Relaxed structures: Y2FeAu

Biaxial strain was applied to Y2FeAu in the (001) plane. Positive strain is tensile. The atoms and the rest of the lattice relaxed, so that the only stress is the imposed one.

Y2FeAu (P4/mmm), spin-polarized, relaxed in WC (GPAW):
{"group": "P4/mmm", "cell": {"a": 3.427, "c": 6.972}, "sites": [["Au", "1d", 0.5, 0.5, 0.5], ["Fe", "1c", 0.5, 0.5, 0], ["Y", "2g", 0, 0, 0.2322]]}

Y2FeAu (P4/mmm), spin-polarized, relaxed in r2SCAN (our DFT code) (doubtful):
{"group": "P4/mmm", "cell": {"a": 3.517, "c": 7.114}, "sites": [["Au", "1d", 0.5, 0.5, 0.5], ["Fe", "1c", 0.5, 0.5, 0], ["Y", "2g", 0, 0, 0.2433]]}

Y2FeAu (P4/mmm), -1.5% biaxial strain in the (001) plane, spin-polarized, relaxed in PBEsol (VASP):
{"group": "P4/mmm", "cell": {"a": 3.355, "c": 7.069}, "sites": [["Au", "1d", 0.5, 0.5, 0.5], ["Fe", "1c", 0.5, 0.5, 0], ["Y", "2g", 0, 0, 0.2269]]}

Y2FeAu (P4/mmm), -1.5% biaxial strain in the (001) plane, spin-polarized, relaxed in r2SCAN (our DFT code) (doubtful):
{"group": "P4/mmm", "cell": {"a": 3.465, "c": 7.214}, "sites": [["Au", "1d", 0.5, 0.5, 0.5], ["Fe", "1c", 0.5, 0.5, 0], ["Y", "2g", 0, 0, 0.242]]}

Y2FeAu (P4/mmm), -0.75% biaxial strain in the (001) plane, spin-polarized, relaxed in r2SCAN (our DFT code) (doubtful):
{"group": "P4/mmm", "cell": {"a": 3.491, "c": 7.159}, "sites": [["Au", "1d", 0.5, 0.5, 0.5], ["Fe", "1c", 0.5, 0.5, 0], ["Y", "2g", 0, 0, 0.2427]]}

Y2FeAu (P4/mmm), +0.75% biaxial strain in the (001) plane, spin-polarized, relaxed in PBEsol (VASP):
{"group": "P4/mmm", "cell": {"a": 3.432, "c": 6.937}, "sites": [["Au", "1d", 0.5, 0.5, 0.5], ["Fe", "1c", 0.5, 0.5, 0], ["Y", "2g", 0, 0, 0.2321]]}

Y2FeAu (P4/mmm), +0.75% biaxial strain in the (001) plane, spin-polarized, relaxed in r2SCAN (our DFT code) (doubtful):
{"group": "P4/mmm", "cell": {"a": 3.544, "c": 7.072}, "sites": [["Au", "1d", 0.5, 0.5, 0.5], ["Fe", "1c", 0.5, 0.5, 0], ["Y", "2g", 0, 0, 0.244]]}

Y2FeAu (P4/mmm), +1.5% biaxial strain in the (001) plane, spin-polarized, relaxed in PBEsol (VASP) (doubtful):
{"group": "P4/mmm", "cell": {"a": 3.457, "c": 6.883}, "sites": [["Au", "1d", 0.5, 0.5, 0.5], ["Fe", "1c", 0.5, 0.5, 0], ["Y", "2g", 0, 0, 0.2334]]}

Y2FeAu (P4/mmm), +1.5% biaxial strain in the (001) plane, spin-polarized, relaxed in WC (GPAW) (doubtful):
{"group": "P4/mmm", "cell": {"a": 3.479, "c": 6.871}, "sites": [["Au", "1d", 0.5, 0.5, 0.5], ["Fe", "1c", 0.5, 0.5, 0], ["Y", "2g", 0, 0, 0.2345]]}

Y2FeAu (P4/mmm), +1.5% biaxial strain in the (001) plane, spin-polarized, relaxed in r2SCAN (our DFT code) (doubtful):
{"group": "P4/mmm", "cell": {"a": 3.57, "c": 7.034}, "sites": [["Au", "1d", 0.5, 0.5, 0.5], ["Fe", "1c", 0.5, 0.5, 0], ["Y", "2g", 0, 0, 0.2446]]}

Y2FeAu (P4/mmm), +1.5% biaxial strain in the (001) plane, other dimensions held, spin-polarized, relaxed in PBEsol (VASP) (doubtful):
{"group": "P4/mmm", "cell": {"a": 3.457, "c": 6.989}, "sites": [["Au", "1d", 0.5, 0.5, 0.5], ["Fe", "1c", 0.5, 0.5, 0], ["Y", "2g", 0, 0, 0.2334]]}

Y2FeAu (P4/mmm), +1.5% biaxial strain in the (001) plane, other dimensions held, spin-polarized, relaxed in r2SCAN (our DFT code) (doubtful):
{"group": "P4/mmm", "cell": {"a": 3.57, "c": 7.114}, "sites": [["Au", "1d", 0.5, 0.5, 0.5], ["Fe", "1c", 0.5, 0.5, 0], ["Y", "2g", 0, 0, 0.2447]]}
